Relaxed structures: P-3m1 TiTe2(0001) on Pm-3m HfIr3(111)

7 cells of TiTe2(0001) on 3 of HfIr3(111), with [5-4-10] along [1-21]; the film is strained by −3.9% and −3.9% in the plane and +4.7% along its normal. The learned potential PET-MAD placed the film on the substrate, for up to three pairs of terminations. DFT then relaxed up to 6 Å on each side of the interface, with the rest of the substrate held and the rest of the film rigid, and the same atoms of each slab alone.

The interface (18 Hf, 54 Ir, 28 Te and 14 Ti atoms), relaxed in r2SCAN+rVV10:
114
Lattice="0 9.6167 0 -8.3283 -4.8083 0 0 0 38.4" pbc="T T F"
Ir -8.327 -3.205 7.129
Ir -6.945 -0.809 7.128
Ir -4.165 -0.805 7.129
Ir -5.551 1.603 7.129
Ir -6.941 4.003 7.129
Ir -4.169 3.999 7.128
Ir -1.388 4.003 7.129
Ir -2.775 6.412 7.129
Ir -1.393 8.808 7.128
Hf -8.326 1.599 7.154
Hf -2.774 1.599 7.154
Hf -5.55 6.407 7.154
Ir -6.938 -4.003 9.346
Ir -5.554 -1.608 9.344
Hf -2.782 -1.6 9.332
Ir -6.942 0.802 9.345
Ir -4.161 0.806 9.346
Ir -1.39 0.802 9.345
Hf -5.558 3.208 9.332
Ir -2.778 3.201 9.344
Hf -0.006 3.208 9.332
Ir -4.166 5.61 9.345
Ir -1.385 5.614 9.346
Ir -0.002 8.009 9.344
Ir -6.94 -2.404 11.616
Ir -4.164 -2.404 11.616
Hf -5.552 0 11.616
Ir -2.776 0 11.616
Hf 0 0 11.616
Ir -6.94 2.404 11.616
Ir -4.164 2.404 11.616
Ir -1.388 2.404 11.616
Ir -5.552 4.808 11.616
Hf -2.776 4.808 11.616
Ir 0 4.808 11.616
Ir -1.388 7.213 11.616
Ir -8.324 -3.205 13.892
Ir -6.936 -0.804 13.897
Ir -4.167 -0.804 13.897
Hf -8.324 1.597 13.877
Ir -5.548 1.596 13.897
Hf -2.777 1.6 13.88
Ir -6.937 4.006 13.889
Ir -4.165 4.005 13.884
Ir -1.386 4.005 13.883
Hf -5.548 6.411 13.877
Ir -2.773 6.411 13.883
Ir -1.386 8.809 13.894
Hf -8.323 -1.605 16.16
Ir -5.549 -1.592 16.178
Ir -6.917 0.793 16.175
Ir -4.169 0.781 16.176
Ir -1.373 0.795 16.153
Ir -8.32 3.213 16.151
Hf -5.542 3.2 16.162
Ir -2.769 3.208 16.157
Ir -6.941 5.6 16.152
Ir -4.149 5.596 16.154
Ir -1.392 5.598 16.152
Hf -2.772 8.007 16.16
Hf -2.766 4.798 18.347
Ir -6.947 -2.397 18.388
Hf -5.542 0 18.425
Ir -2.758 -0.028 18.386
Ir -8.322 0.053 18.381
Ir -6.922 2.414 18.376
Ir -4.112 2.36 18.392
Ir -1.383 2.4 18.376
Hf -8.32 4.804 18.354
Ir -5.542 4.806 18.371
Ir -4.208 7.181 18.384
Ir -1.389 7.205 18.364
Te -0.53 2.181 20.849
Te -6.319 4.166 20.816
Te -1.733 8.219 20.788
Te -5.194 -2.025 20.852
Te -7.642 0.684 20.875
Te -4.056 1.503 20.902
Te -2.851 4.853 21.212
Ti -6.821 -3.379 22.612
Ti -5.619 0.05 22.632
Ti -2.058 0.709 22.624
Ti -8.001 2.811 22.596
Ti -4.475 3.456 22.816
Ti -0.815 4.157 22.807
Ti -3.251 6.975 22.787
Te -0.069 0.038 24.339
Te -7.155 -1.36 24.429
Te -3.651 -0.586 24.437
Te -6.09 2.066 24.427
Te -4.879 5.563 24.45
Te -1.228 6.269 24.442
Te -2.439 2.743 24.456
Te -5.221 -2.001 27.722
Te -7.601 0.746 27.722
Te -4.031 1.433 27.722
Te -0.462 2.12 27.722
Te -6.411 4.181 27.722
Te -2.842 4.868 27.722
Te -1.652 8.302 27.722
Ti -6.798 -3.378 29.493
Ti -5.608 0.056 29.493
Ti -2.039 0.743 29.493
Ti -7.987 2.804 29.493
Ti -4.418 3.491 29.493
Ti -0.849 4.178 29.493
Ti -3.228 6.925 29.493
Te -7.202 -1.317 31.271
Te -3.633 -0.63 31.271
Te -0.063 0.057 31.271
Te -6.012 2.118 31.271
Te -2.443 2.805 31.271
Te -4.822 5.552 31.271
Te -1.253 6.239 31.271

The strained slab of P-3m1 TiTe2(0001) alone (28 Te and 14 Ti atoms), relaxed in r2SCAN+rVV10:
42
Lattice="0 9.6167 0 -8.3283 -4.8083 0 0 0 24" pbc="T T F"
Te -5.225 -2.045 6.798
Te -7.604 0.703 6.798
Te -4.035 1.39 6.798
Te -0.466 2.077 6.798
Te -6.415 4.138 6.798
Te -2.846 4.825 6.798
Te -1.656 8.259 6.798
Ti -6.807 -3.411 8.574
Ti -5.618 0.023 8.573
Ti -2.048 0.71 8.573
Ti -7.997 2.771 8.573
Ti -4.427 3.457 8.573
Ti -0.858 4.145 8.573
Ti -3.237 6.892 8.573
Te -7.204 -1.355 10.329
Te -3.635 -0.668 10.329
Te -0.066 0.019 10.329
Te -6.014 2.079 10.329
Te -2.445 2.767 10.329
Te -4.825 5.514 10.329
Te -1.255 6.201 10.329
Te -5.219 -2.034 13.651
Te -7.599 0.714 13.651
Te -4.029 1.401 13.651
Te -0.46 2.088 13.651
Te -6.409 4.149 13.651
Te -2.84 4.835 13.651
Te -1.65 8.27 13.651
Ti -6.796 -3.411 15.422
Ti -5.606 0.024 15.422
Ti -2.037 0.711 15.422
Ti -7.985 2.772 15.422
Ti -4.416 3.459 15.422
Ti -0.847 4.146 15.422
Ti -3.226 6.893 15.422
Te -7.2 -1.349 17.199
Te -3.631 -0.662 17.199
Te -0.061 0.025 17.199
Te -6.01 2.086 17.199
Te -2.441 2.773 17.199
Te -4.821 5.52 17.199
Te -1.251 6.207 17.199
